Relaxed structures from a DFT study of O on S's site in free-standing monolayer GeS (puckered)

They can include metastable forms and reference structures, such as a clean host or a free molecule. Learned potentials proposed many of the starting structures, and made any amorphous part.

A slab (Ge50OS49, charge -2), relaxed in HSE06:
100
Lattice="17.7165 0 0 0 23.2662 0 0 0 19" pbc="T T F"
Ge 0.02 18.516 7.927
Ge 0.016 13.914 8.038
Ge 3.586 18.552 7.983
Ge 7.138 18.552 8.029
Ge 10.674 18.556 8.041
Ge 14.191 18.551 8.007
Ge 0.113 23.115 8.048
Ge 3.568 13.933 8.065
Ge 7.087 13.94 8.094
Ge 10.617 13.924 8.089
Ge 14.163 13.907 8.054
S 1.865 21.377 8.117
Ge 3.617 23.07 8.109
Ge 7.134 23.065 8.079
Ge 14.267 23.156 8.115
Ge 0.034 4.624 8.236
Ge 14.036 4.764 8.17
Ge 3.558 9.204 8.231
Ge 7.036 9.172 8.241
Ge 0.043 9.291 8.174
Ge 10.52 9.278 8.215
Ge 14.124 9.329 8.165
S 1.807 16.903 8.227
S 15.944 16.894 8.232
S 5.403 21.403 8.235
S 15.976 21.459 8.199
S 5.356 16.913 8.28
S 8.919 16.916 8.308
S 12.428 16.913 8.311
S 8.917 21.466 8.289
S 12.453 21.579 8.345
Ge 10.644 23.215 8.257
S 15.833 3.21 8.379
Ge 7.037 4.425 8.445
S 1.793 12.319 8.377
S 5.328 12.323 8.41
S 8.844 12.322 8.414
S 12.384 12.3 8.385
S 15.948 12.305 8.362
Ge 3.395 4.371 8.478
Ge 10.631 4.486 8.468
S 12.328 7.744 8.515
S 15.931 7.758 8.477
S 5.281 7.58 8.622
S 8.816 7.613 8.604
S 1.769 7.658 8.577
S 5.238 2.854 8.757
S 8.867 2.896 8.784
S 12.533 3.055 8.83
S 1.528 2.919 8.864
O 0.221 0.117 9.835
S 0.032 19.167 10.19
S 14.193 14.64 10.323
S 0.015 14.666 10.3
S 3.557 14.682 10.328
S 3.559 19.214 10.264
S 7.138 19.18 10.299
S 10.7 19.243 10.32
S 14.232 19.22 10.285
S 3.532 0.213 10.398
S 7.085 0.34 10.406
S 14.455 0.407 10.423
S 0.003 10.078 10.44
S 14.159 10.075 10.441
S 10.649 14.648 10.361
S 7.104 14.688 10.362
Ge 1.779 20.869 10.432
S 10.64 0.343 10.537
S 17.616 5.437 10.533
S 14.146 5.561 10.469
S 7.063 10.044 10.482
S 3.539 10.061 10.477
S 10.593 10.071 10.479
Ge 1.783 16.31 10.534
Ge 15.961 16.29 10.536
Ge 16.028 20.844 10.488
Ge 15.759 2.439 10.609
Ge 5.329 16.319 10.58
Ge 8.889 16.298 10.606
Ge 12.429 16.266 10.601
Ge 5.344 20.837 10.551
Ge 8.901 20.859 10.591
Ge 12.476 20.868 10.612
S 3.472 5.304 10.702
S 7.045 5.291 10.694
S 10.622 5.398 10.688
Ge 1.778 11.688 10.687
Ge 5.309 11.67 10.716
Ge 8.82 11.674 10.721
Ge 12.379 11.682 10.694
Ge 15.944 11.688 10.673
Ge 0.681 1.541 10.84
Ge 12.355 7.086 10.828
Ge 15.926 7.114 10.792
Ge 5.193 1.754 10.921
Ge 1.719 6.947 10.887
Ge 5.262 6.885 10.934
Ge 8.796 6.932 10.919
Ge 8.911 1.826 10.972
Ge 13.21 2.372 11.073

A slab (Ge50OS49, charge -2), relaxed in HSE06:
100
Lattice="17.7165 0 0 0 23.2662 0 0 0 19" pbc="T T F"
Ge 7.095 13.901 8.094
Ge 10.623 13.901 8.093
Ge 0.001 13.964 8.13
Ge 3.54 13.963 8.127
Ge 14.178 13.963 8.127
Ge 7.108 18.464 8.052
Ge 10.61 18.464 8.052
Ge 0.001 18.606 8.092
Ge 3.54 4.642 8.246
Ge 14.178 4.643 8.246
Ge 0.001 4.737 8.213
Ge 0.001 9.322 8.203
Ge 3.554 9.312 8.201
Ge 7.093 9.303 8.2
Ge 10.624 9.303 8.199
Ge 14.164 9.312 8.201
Ge 3.605 18.576 8.223
Ge 14.113 18.577 8.223
S 1.815 21.472 8.242
S 15.904 21.473 8.242
Ge 7.042 23.145 8.247
Ge 10.677 23.145 8.247
Ge 3.53 23.157 8.164
Ge 14.189 23.158 8.164
Ge 7.075 4.56 8.274
Ge 10.642 4.56 8.273
S 5.364 16.836 8.297
S 8.859 16.838 8.331
S 12.354 16.837 8.296
S 1.772 12.339 8.429
S 5.29 12.319 8.411
S 8.859 12.254 8.373
S 12.428 12.319 8.411
S 15.946 12.339 8.429
S 1.77 16.969 8.363
S 15.948 16.97 8.363
S 1.774 7.722 8.519
S 5.322 7.703 8.513
S 8.859 7.695 8.524
S 12.396 7.704 8.512
S 15.944 7.722 8.519
S 5.296 21.542 8.539
S 12.423 21.543 8.538
S 8.859 21.58 8.479
S 5.279 3.003 8.582
S 8.859 2.971 8.591
S 12.439 3.004 8.582
S 1.731 3.136 8.557
S 15.987 3.136 8.557
Ge 0.002 22.943 8.878
S 7.127 19.138 10.348
S 10.591 19.138 10.348
S 3.361 0.636 10.436
S 14.357 0.637 10.436
S 7.092 14.573 10.363
S 10.626 14.573 10.362
S 0.001 14.67 10.39
S 3.542 14.7 10.396
S 14.176 14.7 10.396
S 0.001 19.283 10.368
S 7.051 0.607 10.533
S 10.667 0.607 10.533
S 3.553 5.43 10.535
S 7.084 5.365 10.539
S 10.634 5.365 10.539
S 14.165 5.43 10.534
S 0.001 5.451 10.542
S 0.001 10.07 10.477
S 3.542 10.06 10.473
S 7.082 10.061 10.468
S 10.637 10.061 10.468
S 14.176 10.06 10.473
S 3.652 18.981 10.501
S 14.067 18.982 10.5
Ge 8.859 16.17 10.638
Ge 5.345 16.313 10.613
Ge 12.374 16.313 10.612
Ge 1.45 21.178 10.556
Ge 16.27 21.18 10.557
Ge 1.776 11.688 10.725
Ge 5.315 11.683 10.714
Ge 8.859 11.69 10.686
Ge 12.403 11.683 10.714
Ge 15.942 11.688 10.725
Ge 1.766 16.326 10.651
Ge 15.952 16.326 10.651
Ge 8.859 20.731 10.718
Ge 5.176 2.138 10.835
Ge 12.541 2.139 10.835
Ge 1.792 7.039 10.821
Ge 5.334 7.004 10.807
Ge 8.859 6.963 10.812
Ge 12.384 7.004 10.806
Ge 15.925 7.039 10.821
Ge 5.27 20.632 10.795
Ge 12.448 20.632 10.794
O 0 1.776 10.903
Ge 8.859 2.179 10.861
Ge 1.645 2.531 10.948
Ge 16.072 2.532 10.948

A slab (Ge50OS49, charge +2), relaxed in rev-vdW-DF2:
100
Lattice="18.3517 0 0 0 21.881 0 0 0 19" pbc="T T F"
Ge 0.009 4.394 8.054
Ge 0.007 8.806 8.132
Ge 3.698 8.794 8.147
Ge 14.668 8.794 8.147
Ge 0.007 17.504 8.085
Ge 3.667 17.541 8.123
Ge 14.699 17.541 8.123
Ge 7.348 4.332 8.206
Ge 11.017 4.333 8.207
Ge 3.697 4.375 8.163
Ge 14.668 4.378 8.166
Ge 7.354 8.768 8.181
Ge 11.012 8.769 8.181
Ge 0.007 13.145 8.172
Ge 3.691 13.146 8.183
Ge 14.674 13.146 8.184
Ge 7.355 13.152 8.204
Ge 11.011 13.153 8.205
Ge 7.347 17.566 8.152
Ge 11.018 17.566 8.152
Ge 3.656 0.057 8.27
Ge 7.337 0.086 8.334
Ge 11.029 0.086 8.334
Ge 14.71 0.057 8.272
Ge 0.007 0.186 8.281
S 1.839 2.764 8.4
S 16.526 2.766 8.395
S 5.515 7.136 8.413
S 9.183 7.124 8.428
S 12.85 7.136 8.413
S 1.852 7.17 8.363
S 16.513 7.17 8.364
S 1.85 15.874 8.375
S 5.506 15.924 8.412
S 9.183 15.924 8.421
S 12.86 15.924 8.412
S 16.516 15.874 8.374
S 5.498 2.714 8.525
S 12.868 2.715 8.524
S 1.849 11.526 8.465
S 5.528 11.525 8.492
S 9.183 11.527 8.506
S 12.838 11.525 8.493
S 16.516 11.526 8.465
S 5.502 20.32 8.508
S 9.183 20.344 8.538
S 12.864 20.321 8.507
S 1.785 20.367 8.529
S 16.581 20.366 8.527
S 9.183 2.705 8.559
O 0.007 0.887 10.121
S 0.007 4.987 10.427
S 3.649 4.952 10.525
S 14.717 4.953 10.528
S 0.007 9.302 10.51
S 3.678 9.3 10.525
S 14.688 9.3 10.525
S 0.007 13.741 10.528
S 3.679 13.746 10.538
S 14.687 13.746 10.539
S 0.007 18.025 10.464
S 3.643 18.093 10.51
S 7.335 18.099 10.534
S 11.031 18.099 10.534
S 14.723 18.093 10.51
S 3.582 0.571 10.611
S 14.783 0.573 10.614
S 7.336 4.956 10.558
S 11.029 4.957 10.559
S 7.349 9.288 10.555
S 11.017 9.288 10.555
S 7.346 13.767 10.557
S 11.019 13.767 10.558
S 7.312 0.587 10.693
S 11.054 0.588 10.693
Ge 1.558 2.059 10.723
Ge 16.806 2.061 10.719
Ge 1.83 6.605 10.717
Ge 16.537 6.605 10.718
Ge 1.84 15.376 10.742
Ge 16.526 15.377 10.741
Ge 5.49 6.582 10.773
Ge 9.182 6.586 10.787
Ge 12.874 6.583 10.773
Ge 1.843 10.933 10.83
Ge 16.523 10.934 10.83
Ge 5.506 15.389 10.774
Ge 9.183 15.403 10.781
Ge 12.86 15.389 10.774
Ge 5.431 2.222 10.909
Ge 9.183 2.208 10.946
Ge 12.934 2.225 10.909
Ge 5.513 10.927 10.855
Ge 9.183 10.922 10.868
Ge 12.852 10.927 10.855
Ge 1.806 19.671 10.86
Ge 5.489 19.718 10.862
Ge 9.183 19.711 10.887
Ge 12.876 19.718 10.862
Ge 16.559 19.671 10.859

A slab (Ge98OS97, charge +2), relaxed in r2SCAN+rVV10:
196
Lattice="24.7314 0 0 0 32.2437 0 0 0 19" pbc="T T F"
Ge 0.004 4.605 7.924
Ge 0.002 9.143 7.913
Ge 3.573 9.139 7.909
Ge 7.097 9.11 7.942
Ge 21.178 9.124 7.948
Ge 0.001 13.732 7.906
Ge 3.548 13.732 7.906
Ge 7.089 13.733 7.921
Ge 10.616 13.726 7.935
Ge 14.136 13.723 7.944
Ge 17.657 13.735 7.941
Ge 21.189 13.736 7.925
Ge 3.623 0.183 8.017
Ge 7.111 4.528 8.031
Ge 3.58 4.57 7.961
Ge 10.62 9.101 7.966
Ge 14.152 9.104 7.98
Ge 17.682 9.092 7.987
Ge -0.001 18.345 7.975
Ge 3.541 18.35 7.978
Ge 7.075 18.37 7.991
Ge 10.597 18.391 8
Ge 14.12 18.395 8.007
Ge 17.65 18.378 8.004
Ge 21.188 18.358 7.989
S 1.688 30.791 8.001
Ge 7.157 0.051 8.1
Ge 10.65 4.543 8.077
Ge 14.163 4.53 8.109
Ge 17.67 4.505 8.105
Ge 21.185 4.526 8.052
Ge 0 22.947 8.085
Ge 3.534 22.971 8.095
Ge 7.033 23.042 8.12
Ge 17.655 23.013 8.116
Ge 21.182 22.968 8.106
Ge 10.571 23.088 8.14
Ge 14.119 23.068 8.136
Ge 24.659 27.466 8.064
S 1.767 2.972 8.222
S 1.788 7.532 8.207
S 22.961 7.523 8.245
S 1.775 12.12 8.201
S 5.318 12.123 8.212
S 8.848 12.116 8.233
S 12.375 12.108 8.25
S 19.426 12.125 8.242
S 22.963 12.122 8.214
Ge 21.202 27.596 8.232
Ge 3.455 27.656 8.153
Ge 10.583 27.705 8.235
Ge 7.028 27.759 8.227
Ge 10.661 32.24 8.188
Ge 14.17 32.233 8.244
Ge 17.696 0.027 8.306
S 5.299 2.904 8.329
S 23.009 2.922 8.283
S 5.319 7.503 8.255
S 8.849 7.486 8.288
S 12.386 7.493 8.312
S 15.919 7.487 8.321
S 19.453 7.475 8.319
S 15.903 12.112 8.255
S 1.772 16.742 8.252
S 22.958 16.745 8.259
S 5.312 16.751 8.261
S 8.842 16.767 8.277
S 12.359 16.781 8.288
S 15.88 16.776 8.288
S 19.416 16.76 8.276
Ge 14.133 27.692 8.252
Ge 17.675 27.684 8.251
Ge 21.214 0.179 8.398
S 8.867 2.929 8.394
S 12.399 2.929 8.449
S 1.774 21.364 8.359
S 5.301 21.394 8.379
S 15.876 21.434 8.398
S 19.414 21.384 8.388
S 22.96 21.367 8.366
S 8.807 21.468 8.404
S 12.336 21.478 8.408
S 22.927 25.917 8.44
S 1.764 26.004 8.442
S 5.285 30.729 8.352
S 15.923 2.909 8.482
S 19.469 2.885 8.465
S 19.439 26.043 8.507
S 8.761 26.134 8.531
S 12.349 26.093 8.526
S 15.916 26.086 8.531
S 8.855 30.652 8.491
S 5.213 26.172 8.559
S 12.4 30.624 8.555
S 15.955 30.642 8.599
S 19.549 30.714 8.655
S 23.066 30.745 8.846
Ge 0.23 31.712 9.469
O 0.118 1.101 10.103
S 0.029 5.292 10.221
S 0.013 9.828 10.21
S 3.546 9.829 10.207
S 7.075 9.825 10.234
S 21.21 9.836 10.24
S 0.004 14.407 10.216
S 3.541 14.408 10.217
S 7.076 14.416 10.23
S 10.604 14.42 10.242
S 14.128 14.425 10.248
S 17.658 14.428 10.247
S 21.197 14.417 10.233
S 3.404 0.698 10.334
S 3.531 5.242 10.26
S 7.062 5.23 10.319
S 21.266 5.216 10.346
S 10.604 9.819 10.258
S 14.145 9.821 10.273
S 17.682 9.825 10.273
S 0.001 19.002 10.301
S 3.537 19.007 10.305
S 7.067 19.035 10.314
S 17.646 19.038 10.326
S 21.193 19.015 10.314
S 10.585 19.075 10.318
S 14.11 19.072 10.325
Ge 1.536 29.802 10.282
S 7.044 0.719 10.413
S 17.695 5.25 10.385
S 10.61 5.261 10.368
S 14.151 5.272 10.395
S 0.008 23.616 10.424
S 3.519 23.645 10.431
S 21.195 23.626 10.444
S 7.011 23.739 10.448
S 17.664 23.678 10.443
S 24.705 28.169 10.448
S 10.606 0.71 10.488
S 14.151 0.7 10.544
Ge 1.675 2.377 10.514
Ge 1.798 6.908 10.517
Ge 1.78 11.445 10.507
Ge 5.312 11.444 10.519
Ge 8.84 11.439 10.542
Ge 22.979 11.449 10.521
Ge 19.442 11.451 10.55
Ge 1.772 16.006 10.549
S 14.119 23.729 10.46
S 10.552 23.758 10.463
S 6.96 28.503 10.522
S 3.4 28.626 10.538
S 17.721 0.74 10.601
Ge 5.272 2.335 10.647
Ge 23.18 2.424 10.573
Ge 5.305 6.867 10.567
Ge 8.832 6.87 10.608
Ge 12.375 6.894 10.639
Ge 15.919 6.889 10.645
Ge 19.474 6.855 10.634
Ge 22.998 6.902 10.555
Ge 12.372 11.434 10.559
Ge 15.91 11.44 10.564
Ge 5.306 16.011 10.556
Ge 8.839 16.02 10.57
Ge 12.363 16.027 10.579
Ge 15.89 16.031 10.58
Ge 19.429 16.023 10.571
Ge 22.97 16.011 10.556
S 21.187 28.231 10.59
S 14.142 28.345 10.576
S 10.566 28.374 10.552
S 17.703 28.354 10.58
S 21.336 0.865 10.656
Ge 8.851 2.339 10.72
Ge 1.768 20.585 10.656
Ge 5.294 20.606 10.668
Ge 8.813 20.649 10.683
Ge 15.886 20.648 10.683
Ge 19.424 20.611 10.678
Ge 22.965 20.59 10.661
Ge 12.347 20.671 10.685
Ge 5.331 30.259 10.69
Ge 12.381 2.327 10.78
Ge 15.898 2.334 10.822
Ge 19.428 2.443 10.823
Ge 1.756 25.2 10.767
Ge 19.432 25.237 10.804
Ge 22.963 25.182 10.76
Ge 5.236 25.267 10.835
Ge 8.784 25.347 10.812
Ge 12.348 25.333 10.814
Ge 15.904 25.295 10.814
Ge 8.844 30.032 10.82
Ge 19.451 29.934 10.93
Ge 12.37 29.96 10.871
Ge 15.906 29.953 10.902
Ge 22.915 29.693 11.094

A slab (Ge50OS49, charge +1, net moment 1 μB), relaxed in r2SCAN+rVV10:
100
Lattice="17.6653 0 0 0 23.0312 0 0 0 19" pbc="T T F"
Ge 0 9.185 7.841
Ge 3.557 9.169 7.849
Ge 14.108 9.17 7.849
Ge 0 4.569 7.879
Ge 7.074 9.135 7.868
Ge 10.591 9.136 7.868
Ge 3.533 13.821 7.946
Ge 7.073 13.8 7.92
Ge 10.592 13.8 7.92
Ge 14.132 13.821 7.946
Ge 7.07 4.446 8.041
Ge 10.595 4.446 8.042
Ge 3.564 4.513 7.976
Ge 14.101 4.513 7.976
Ge 0 13.831 7.965
S 5.304 7.547 8.206
S 8.833 7.533 8.216
S 12.361 7.547 8.206
S 1.778 7.584 8.158
S 15.887 7.584 8.158
S 1.767 12.208 8.208
S 5.3 12.202 8.199
S 8.833 12.18 8.191
S 12.365 12.202 8.199
S 15.899 12.208 8.208
Ge 7.063 18.463 8.208
Ge 10.603 18.463 8.209
S 1.756 2.962 8.283
S 15.91 2.962 8.283
Ge 3.528 18.453 8.26
Ge 14.138 18.453 8.26
S 5.312 16.829 8.399
S 12.353 16.828 8.4
S 8.833 16.855 8.422
Ge 0 18.508 8.365
Ge 3.437 22.987 8.419
Ge 7.026 22.989 8.371
Ge 10.639 22.989 8.371
Ge 14.228 22.987 8.419
S 5.28 2.892 8.465
S 8.833 2.871 8.494
S 12.385 2.892 8.465
S 1.75 16.854 8.491
S 15.915 16.853 8.492
S 8.833 21.432 8.709
S 5.253 21.413 8.752
S 12.412 21.413 8.752
S 1.684 21.479 8.937
S 15.981 21.478 8.937
S 0 9.874 10.147
O 0 1.323 10.226
S 3.515 5.32 10.247
S 14.15 5.32 10.247
S 0 5.362 10.166
S 3.538 9.876 10.15
S 7.067 9.869 10.16
S 10.598 9.869 10.16
S 14.127 9.876 10.15
S 7.075 14.418 10.247
S 10.59 14.418 10.248
S 7.062 5.307 10.287
S 10.604 5.307 10.287
S 0 14.413 10.302
S 3.546 14.422 10.278
S 14.119 14.422 10.279
Ge 0 22.497 10.375
Ge 5.291 6.918 10.53
Ge 8.833 6.913 10.543
Ge 12.375 6.918 10.531
Ge 1.764 6.954 10.48
Ge 15.901 6.954 10.48
Ge 1.768 11.467 10.495
Ge 5.303 11.468 10.492
Ge 8.833 11.463 10.488
Ge 12.362 11.468 10.493
Ge 15.897 11.467 10.495
S 7.024 0.756 10.639
S 10.642 0.756 10.639
S 3.403 0.851 10.639
S 14.263 0.851 10.639
Ge 1.591 2.493 10.623
Ge 16.074 2.493 10.623
S 3.605 18.9 10.602
S 14.06 18.9 10.603
S 7.079 19.022 10.561
S 10.586 19.022 10.561
Ge 1.773 15.985 10.729
Ge 5.315 16.002 10.661
Ge 8.833 15.993 10.67
Ge 12.35 16.002 10.662
Ge 15.893 15.985 10.729
S 0 18.976 10.748
Ge 8.833 2.344 10.846
Ge 5.253 2.412 10.824
Ge 12.413 2.412 10.825
Ge 5.301 20.571 10.996
Ge 8.833 20.612 10.965
Ge 12.364 20.571 10.996
Ge 1.873 20.469 11.159
Ge 15.793 20.469 11.159

A slab (Ge50OS49, charge +1, net moment 1 μB), relaxed in rev-vdW-DF2:
100
Lattice="18.3517 0 0 0 21.881 0 0 0 19" pbc="T T F"
Ge -0.001 8.793 7.839
Ge 3.705 8.77 7.842
Ge 14.646 8.771 7.847
Ge 3.702 4.387 7.945
Ge 14.649 4.387 7.95
Ge -0.002 4.457 7.854
Ge 7.357 8.733 7.859
Ge 10.996 8.734 7.862
Ge 3.681 13.195 7.925
Ge 7.353 13.173 7.881
Ge 10.999 13.173 7.885
Ge 14.67 13.195 7.931
Ge 7.343 4.297 8.013
Ge 11.011 4.297 8.016
Ge -0.001 13.204 7.951
S 1.828 2.813 8.149
S 5.518 7.111 8.145
S 9.176 7.09 8.148
S 12.834 7.112 8.15
S 1.851 7.156 8.092
S 16.5 7.157 8.095
S 1.841 11.545 8.098
S 5.513 11.536 8.082
S 9.176 11.507 8.07
S 12.838 11.537 8.088
S 16.509 11.545 8.101
S 16.522 2.813 8.152
Ge 7.338 17.634 8.231
Ge 11.014 17.634 8.236
Ge 7.291 0.006 8.268
Ge 11.062 0.006 8.271
S 5.479 2.696 8.319
S 9.177 2.663 8.346
S 12.873 2.696 8.325
S 5.523 15.956 8.329
S 12.828 15.955 8.336
Ge 3.662 17.591 8.285
Ge 14.688 17.592 8.291
Ge 3.539 21.868 8.334
Ge 14.811 21.865 8.338
S 1.824 15.939 8.413
S 16.526 15.939 8.418
S 9.176 15.999 8.36
Ge -0.002 17.612 8.365
S 9.176 20.276 8.537
S 5.437 20.257 8.596
S 12.913 20.255 8.601
S 1.742 20.293 8.851
S 16.609 20.291 8.852
O -0.002 1.321 10.179
S 0 5.055 10.222
S 0 9.345 10.204
S 3.683 9.344 10.203
S 7.346 9.334 10.213
S 11.004 9.334 10.216
S 14.669 9.344 10.208
S 3.656 4.995 10.299
S 7.338 4.962 10.341
S 11.013 4.963 10.344
S 14.695 4.996 10.303
S 3.698 13.617 10.32
S 7.359 13.62 10.271
S 10.99 13.62 10.275
S 14.653 13.616 10.327
Ge -0.001 21.338 10.293
Ge 1.844 10.977 10.446
Ge 5.519 10.976 10.438
Ge 9.174 10.975 10.43
Ge 12.831 10.976 10.443
Ge 16.509 10.977 10.449
S 0 13.603 10.351
Ge 1.681 2.468 10.523
Ge 16.674 2.464 10.526
Ge 5.51 6.623 10.525
Ge 9.175 6.609 10.53
Ge 12.841 6.624 10.529
Ge 1.847 6.679 10.469
Ge 16.506 6.679 10.472
S 7.298 0.637 10.602
S 11.054 0.636 10.605
S 3.537 0.756 10.614
S 14.816 0.753 10.617
S 7.348 18.057 10.624
S 11.001 18.057 10.628
Ge 5.451 2.327 10.719
Ge 9.176 2.254 10.742
Ge 12.903 2.324 10.724
Ge 1.849 15.215 10.721
Ge 5.533 15.244 10.653
Ge 9.174 15.24 10.666
Ge 12.817 15.243 10.66
Ge 16.504 15.214 10.725
S 3.752 17.873 10.673
S 14.599 17.872 10.68
S 0 17.895 10.799
Ge 5.505 19.65 10.931
Ge 12.844 19.649 10.936
Ge 9.174 19.717 10.889
Ge 1.936 19.432 11.158
Ge 16.417 19.432 11.161

A slab (Ge50OS49), relaxed in rev-vdW-DF2:
100
Lattice="18.3517 0 0 0 21.881 0 0 0 19" pbc="T T F"
Ge 0.001 4.431 8.083
Ge 7.329 -0.002 8.228
Ge 11.022 -0.002 8.227
Ge -0.001 0.096 8.151
Ge 3.682 4.405 8.188
Ge 7.339 4.365 8.229
Ge 11.013 4.366 8.229
Ge 14.67 4.406 8.189
Ge 0 8.794 8.249
Ge 0 17.469 8.236
Ge 3.647 21.841 8.152
Ge 14.704 21.84 8.15
S 1.831 2.784 8.3
S 16.522 2.783 8.297
Ge 7.347 8.747 8.299
Ge 11.005 8.746 8.299
Ge 3.693 8.78 8.267
Ge 14.66 8.779 8.266
Ge 0 13.137 8.29
Ge 3.688 13.137 8.3
Ge 7.349 13.146 8.322
Ge 11.003 13.146 8.322
Ge 14.664 13.138 8.3
Ge 3.654 17.514 8.279
Ge 7.338 17.537 8.302
Ge 11.013 17.536 8.302
Ge 14.697 17.513 8.278
S 5.489 2.732 8.422
S 12.863 2.732 8.421
S 9.176 2.722 8.454
S 5.509 7.113 8.511
S 9.176 7.096 8.521
S 12.844 7.113 8.51
S 1.846 7.154 8.455
S 16.506 7.153 8.455
S 1.845 11.5 8.524
S 16.506 11.5 8.524
S 1.844 15.841 8.516
S 16.507 15.841 8.515
S 5.496 20.223 8.461
S 12.855 20.223 8.461
S 1.777 20.271 8.478
S 9.175 20.251 8.492
S 16.574 20.27 8.478
S 5.526 11.498 8.552
S 9.176 11.504 8.566
S 12.826 11.498 8.551
S 5.495 15.9 8.553
S 9.176 15.897 8.56
S 12.856 15.899 8.553
O -0.001 0.842 9.979
S 3.576 0.545 10.482
S 14.776 0.546 10.48
S 0 4.918 10.465
S 7.304 0.565 10.577
S 11.047 0.565 10.577
Ge 1.546 2.015 10.585
Ge 16.804 2.016 10.582
S 3.637 4.879 10.562
S 7.327 4.876 10.597
S 11.025 4.877 10.597
S 14.716 4.879 10.562
S 0 9.299 10.616
S 3.673 9.293 10.633
S 14.678 9.293 10.632
S 0 13.675 10.649
S 0 18.028 10.582
S 3.628 18.112 10.632
S 14.723 18.112 10.632
S 7.345 9.278 10.661
S 11.007 9.278 10.661
S 3.676 13.68 10.658
S 7.34 13.709 10.678
S 11.011 13.709 10.678
S 14.675 13.68 10.658
S 7.326 18.113 10.65
S 11.026 18.114 10.651
Ge 5.421 2.195 10.776
Ge 9.175 2.185 10.813
Ge 12.93 2.196 10.775
Ge 1.82 6.54 10.795
Ge 16.532 6.54 10.796
Ge 1.787 19.715 10.833
Ge 16.563 19.715 10.833
Ge 5.479 19.759 10.835
Ge 12.872 19.759 10.834
Ge 5.481 6.509 10.855
Ge 9.176 6.509 10.865
Ge 12.872 6.509 10.855
Ge 1.837 10.934 10.877
Ge 5.51 10.925 10.903
Ge 9.176 10.918 10.917
Ge 12.842 10.924 10.902
Ge 16.514 10.934 10.877
Ge 1.834 15.319 10.879
Ge 5.498 15.336 10.908
Ge 12.854 15.335 10.909
Ge 16.517 15.319 10.879
Ge 9.176 15.354 10.914
Ge 9.175 19.752 10.861
